Relaxed structures: Im-3m Fe(110) on F-43m BN(110)

3 cells of Fe(110) on 2 of BN(110), with [1-1-1] along [1-10]; the film is strained by +3.3% and +3.3% in the plane and −3.6% along its normal. The learned potential PET-MAD placed the film on the substrate, for up to three pairs of terminations. DFT then relaxed up to 6 Å on each side of the interface, with the rest of the substrate held and the rest of the film rigid, and the same atoms of each slab alone.

The interface (B22Fe18N22), relaxed in r2SCAN+rVV10:
62
Lattice="2.5531 0 0 0 7.2211 0 0 0 38.4" pbc="T T F"
N 1.276 2.765 7.087
N 1.276 6.375 7.087
B 2.553 3.421 7.306
B 2.553 7.031 7.306
N 2.553 0.923 8.328
B 1.276 1.801 8.31
N 2.553 4.534 8.328
B 1.276 5.412 8.31
N 1.276 2.706 9.635
N 1.276 6.317 9.635
B 0 3.607 9.651
B 0 7.217 9.651
N 0 0.903 10.903
B 1.276 1.805 10.903
N 0 4.513 10.903
B 1.276 5.416 10.903
B 0 0 12.18
N 1.276 2.708 12.18
B 0 3.611 12.18
N 1.276 6.319 12.18
N 0 0.903 13.457
B 1.276 1.805 13.457
N 0 4.513 13.457
B 1.276 5.416 13.457
B 0 0 14.733
N 1.276 2.708 14.733
B 0 3.611 14.733
N 1.276 6.319 14.733
N 0 0.903 16.01
B 1.276 1.805 16.01
N 0 4.513 16.01
B 1.276 5.416 16.01
B 0 0.004 17.283
N 1.276 2.706 17.283
B 2.552 3.607 17.276
N 1.277 6.328 17.284
N 2.552 4.547 18.549
N 2.551 0.907 18.581
B 1.276 1.797 18.586
B 1.277 5.421 18.56
B 2.549 3.59 19.744
N 1.274 2.757 19.782
N 1.269 6.325 19.842
B 0.005 7.144 19.772
Fe 1.415 0.141 21.648
Fe 2.43 2.475 21.596
Fe 0.82 4.946 21.562
Fe 1.548 3.748 23.532
Fe 0.667 1.349 23.59
Fe 2.381 6.153 23.552
Fe 1.531 0.15 25.527
Fe 2.379 2.567 25.528
Fe 0.694 4.968 25.517
Fe 0.687 1.364 27.474
Fe 1.538 3.771 27.474
Fe 2.389 6.178 27.474
Fe 1.538 0.161 29.42
Fe 2.389 2.568 29.42
Fe 0.687 4.975 29.42
Fe 0.687 1.364 31.366
Fe 1.538 3.771 31.366
Fe 2.389 6.178 31.366

The strained slab of Im-3m Fe(110) alone (Fe18), relaxed in r2SCAN+rVV10:
18
Lattice="2.5531 0 0 0 7.2211 0 0 0 23.04" pbc="T T F"
Fe 1.542 0.214 6.684
Fe 2.393 2.621 6.684
Fe 0.691 5.028 6.684
Fe 0.691 1.417 8.584
Fe 1.542 3.824 8.584
Fe 2.393 6.231 8.584
Fe 1.542 0.214 10.547
Fe 2.393 2.621 10.547
Fe 0.691 5.028 10.547
Fe 0.691 1.417 12.493
Fe 1.542 3.824 12.493
Fe 2.393 6.231 12.493
Fe 1.542 0.214 14.44
Fe 2.393 2.621 14.44
Fe 0.691 5.028 14.44
Fe 0.691 1.417 16.386
Fe 1.542 3.824 16.386
Fe 2.393 6.231 16.386
